Relaxed structures from a DFT study of these cases:
- Mg in place of one Si atom in the top plane of the Si-terminated IrSi(011) surface; axes b < a < c
- Mg in place of one Si atom 1.5 Å below the Si-terminated IrSi(011) surface; axes b < a < c
- Mg in place of one Si atom 2.7 Å below the Si-terminated IrSi(011) surface; axes b < a < c
- Mg in place of one Si atom 4.5 Å below the Si-terminated IrSi(011) surface; axes b < a < c

They can include metastable forms, forms that only their symmetry keeps from distorting, and reference structures, such as a clean host or a free molecule. Many lattices were held, and may come from another functional. Learned potentials proposed many of the starting structures, and made any amorphous part.

A slab (32 Ir, 1 Mg and 31 Si atoms), relaxed in rev-vdW-DF2 with the first 20 atoms held:
64
Lattice="9.0045 0 0 -2.1388 8.7468 0 0 0 24.1" pbc="T T F"
Si 1.628 0.965 5.5
Si 7.384 2.563 5.5
Si 5.061 5.339 5.5
Si 1.812 6.936 5.5
Ir 3.87 0.513 6.288
Ir 8.356 0.492 6.288
Ir 2.784 4.865 6.288
Ir 7.303 4.887 6.288
Ir 0.675 2.987 6.55
Ir 5.194 3.008 6.55
Ir -0.377 7.381 6.55
Ir 4.108 7.36 6.55
Si 6.166 0.937 7.338
Si 2.918 2.535 7.338
Si 0.594 5.311 7.338
Si 6.351 6.908 7.338
Si 2.835 0.018 8.418
Si 8.591 1.615 8.418
Si 6.268 4.391 8.418
Si 3.02 5.989 8.418
Ir 3.999 3.909 9.238
Ir -1.576 8.284 9.247
Ir 2.964 8.302 9.245
Ir -0.472 3.929 9.253
Ir 6.415 2.069 9.443
Ir 1.882 2.021 9.468
Ir 0.852 6.436 9.481
Ir 5.317 6.407 9.481
Si 4.154 1.593 10.191
Si 1.79 4.335 10.236
Si -1.42 5.97 10.214
Si 5.224 8.74 10.25
Si 0.706 0.726 11.339
Si 7.406 3.497 11.338
Si 4.139 5.138 11.321
Si 1.834 7.883 11.336
Ir 5.107 3.045 12.044
Ir -0.454 7.406 12.118
Ir 2.999 1.165 12.229
Ir 0.634 3.039 12.155
Ir 4.057 7.446 12.156
Ir 7.517 1.191 12.329
Ir 6.425 5.539 12.254
Ir 1.938 5.57 12.295
Si 2.917 3.473 13.052
Si -0.339 5.061 13.145
Si 6.365 7.866 13.106
Si 5.22 0.754 13.162
Si 5.387 4.166 14.215
Si 2.981 6.896 14.295
Si -0.133 8.548 14.258
Si -0.399 2.574 14.389
Ir 1.926 2.094 14.797
Ir 0.693 6.413 14.86
Ir 5.33 6.536 14.856
Ir 6.306 2.025 14.99
Ir 3.201 4.616 15.055
Ir 8.785 0.253 15.166
Ir 7.535 4.568 15.152
Ir 4.219 0.185 15.257
Si 4.08 2.563 15.801
Si -1.426 6.892 15.809
Si 4.35 8.491 15.798
Mg 0.88 4.115 16.314

A slab (32 Ir, 1 Mg and 31 Si atoms), relaxed in rev-vdW-DF2 with the first 20 atoms held:
64
Lattice="9.0045 0 0 -2.1388 8.7468 0 0 0 24.1" pbc="T T F"
Si 1.628 0.965 5.5
Si 7.384 2.563 5.5
Si 5.061 5.339 5.5
Si 1.812 6.936 5.5
Ir 3.87 0.513 6.288
Ir 8.356 0.492 6.288
Ir 2.784 4.865 6.288
Ir 7.303 4.887 6.288
Ir 0.675 2.987 6.55
Ir 5.194 3.008 6.55
Ir -0.377 7.381 6.55
Ir 4.108 7.36 6.55
Si 6.166 0.937 7.338
Si 2.918 2.535 7.338
Si 0.594 5.311 7.338
Si 6.351 6.908 7.338
Si 2.835 0.018 8.418
Si 8.591 1.615 8.418
Si 6.268 4.391 8.418
Si 3.02 5.989 8.418
Ir -0.476 3.929 9.238
Ir -1.574 8.285 9.244
Ir 2.961 8.311 9.239
Ir 4 3.924 9.26
Ir 6.427 2.07 9.447
Ir 0.84 6.441 9.396
Ir 1.888 2.046 9.48
Ir 5.308 6.413 9.46
Si 4.176 1.607 10.195
Si 7.551 5.92 10.184
Si 1.798 4.392 10.283
Si 5.23 8.729 10.263
Si 1.867 7.835 11.342
Si 0.751 0.741 11.36
Si 7.476 3.47 11.372
Si 4.206 5.084 11.372
Ir -0.458 7.333 11.859
Ir 5.184 3.012 12.128
Ir 3.045 1.175 12.207
Ir 0.691 3.041 12.183
Ir 4.09 7.402 12.173
Ir 6.503 5.498 12.329
Ir 7.571 1.133 12.354
Ir 2.01 5.529 12.42
Si 3.007 3.431 13.215
Si 6.461 7.811 13.197
Si 5.236 0.664 13.252
Si -0.243 5.132 13.26
Mg 0.203 8.297 14.131
Si -0.184 2.333 14.321
Si 5.671 4.03 14.299
Si 3.26 6.722 14.365
Ir 6.556 1.865 15.031
Ir 2.131 2.002 15.048
Ir 5.598 6.339 15.067
Ir 0.018 0.088 15.292
Ir 7.888 4.365 15.337
Ir 3.481 4.458 15.29
Ir 1.071 6.14 15.253
Ir 2.396 8.71 15.481
Si -1.136 6.751 15.843
Si 4.377 2.343 15.86
Si 4.648 8.346 15.897
Si 1.148 3.894 15.963

A slab (32 Ir, 1 Mg and 31 Si atoms), relaxed in rev-vdW-DF2 with the first 20 atoms held:
64
Lattice="9.0045 0 0 -2.1388 8.7468 0 0 0 24.1" pbc="T T F"
Si 1.628 0.965 5.5
Si 7.384 2.563 5.5
Si 5.061 5.339 5.5
Si 1.812 6.936 5.5
Ir 3.87 0.513 6.288
Ir 8.356 0.492 6.288
Ir 2.784 4.865 6.288
Ir 7.303 4.887 6.288
Ir 0.675 2.987 6.55
Ir 5.194 3.008 6.55
Ir -0.377 7.381 6.55
Ir 4.108 7.36 6.55
Si 6.166 0.937 7.338
Si 2.918 2.535 7.338
Si 0.594 5.311 7.338
Si 6.351 6.908 7.338
Si 2.835 0.018 8.418
Si 8.591 1.615 8.418
Si 6.268 4.391 8.418
Si 3.02 5.989 8.418
Ir -0.481 3.938 9.227
Ir 2.952 8.32 9.246
Ir 4.006 3.901 9.256
Ir -1.572 8.266 9.251
Ir 1.885 2.016 9.45
Ir 6.404 2.071 9.439
Ir 0.843 6.438 9.468
Ir 5.31 6.397 9.451
Si 1.818 4.323 10.222
Si 5.241 8.732 10.232
Si 4.132 1.611 10.269
Si -1.447 5.963 10.253
Si 0.774 0.701 11.347
Si 7.369 3.459 11.311
Si 1.817 7.891 11.322
Si 4.153 5.067 11.381
Ir 0.588 3.057 11.955
Ir 5.17 2.996 12.116
Ir 4.09 7.42 12.068
Ir 1.921 5.659 12.185
Ir -0.464 7.375 12.157
Ir 7.589 1.114 12.331
Ir 6.464 5.482 12.346
Ir 3.058 1.076 12.354
Si -0.258 5.018 13.113
Si 5.317 0.697 13.161
Si 6.354 7.788 13.214
Mg 2.827 3.513 13.36
Si -0.128 2.363 14.24
Si 5.513 4.039 14.326
Si 3.214 6.652 14.254
Si 0.01 8.454 14.318
Ir 0.943 6.235 14.909
Ir 6.529 1.894 14.986
Ir 5.503 6.331 15.111
Ir 4.398 0.037 15.215
Ir 7.824 4.402 15.189
Ir 8.941 0.099 15.295
Ir 2.051 1.93 15.329
Ir 3.397 4.513 15.616
Si -1.225 6.743 15.819
Si 4.489 8.346 15.802
Si 4.351 2.376 15.875
Si 1.066 3.999 15.876

A slab (32 Ir, 1 Mg and 31 Si atoms), relaxed in rev-vdW-DF2 with the first 20 atoms held:
64
Lattice="9.0045 0 0 -2.1388 8.7468 0 0 0 24.1" pbc="T T F"
Si 1.628 0.965 5.5
Si 7.384 2.563 5.5
Si 5.061 5.339 5.5
Si 1.812 6.936 5.5
Ir 3.87 0.513 6.288
Ir 8.356 0.492 6.288
Ir 2.784 4.865 6.288
Ir 7.303 4.887 6.288
Ir 0.675 2.987 6.55
Ir 5.194 3.008 6.55
Ir -0.377 7.381 6.55
Ir 4.108 7.36 6.55
Si 6.166 0.937 7.338
Si 2.918 2.535 7.338
Si 0.594 5.311 7.338
Si 6.351 6.908 7.338
Si 2.835 0.018 8.418
Si 8.591 1.615 8.418
Si 6.268 4.391 8.418
Si 3.02 5.989 8.418
Ir -1.62 8.246 9.05
Ir -0.506 3.942 9.222
Ir 2.915 8.304 9.242
Ir 4.005 3.919 9.252
Ir 6.403 2.029 9.447
Ir 1.861 2.074 9.357
Ir 0.831 6.434 9.469
Ir 5.303 6.409 9.462
Si 1.812 4.351 10.349
Si -1.416 5.992 10.336
Si 5.31 8.735 10.333
Si 4.064 1.539 10.366
Mg 1.143 0.448 11.332
Si 7.705 3.237 11.363
Si 4.458 4.924 11.374
Si 2.138 7.628 11.4
Ir 5.396 2.834 12.169
Ir 0.909 2.873 12.347
Ir 4.389 7.207 12.29
Ir -0.056 7.028 12.358
Ir 7.83 0.938 12.501
Ir 2.326 5.287 12.502
Ir 6.793 5.256 12.457
Ir 3.455 0.84 12.607
Si 6.7 7.595 13.247
Si 3.23 3.191 13.266
Si -0.004 4.822 13.346
Si 5.658 0.535 13.368
Si 5.789 3.821 14.389
Si 3.386 6.592 14.434
Si 0.205 8.254 14.448
Si -0.055 2.184 14.464
Ir 2.267 1.828 15.12
Ir 5.706 6.179 15.071
Ir 1.12 6.091 15.155
Ir 6.718 1.714 15.279
Ir 3.564 4.318 15.319
Ir -2.018 8.672 15.347
Ir -1.013 4.242 15.407
Ir 2.437 8.629 15.389
Si 4.511 2.243 15.969
Si 1.27 3.818 15.959
Si -1.067 6.594 15.957
Si 4.697 8.145 15.98
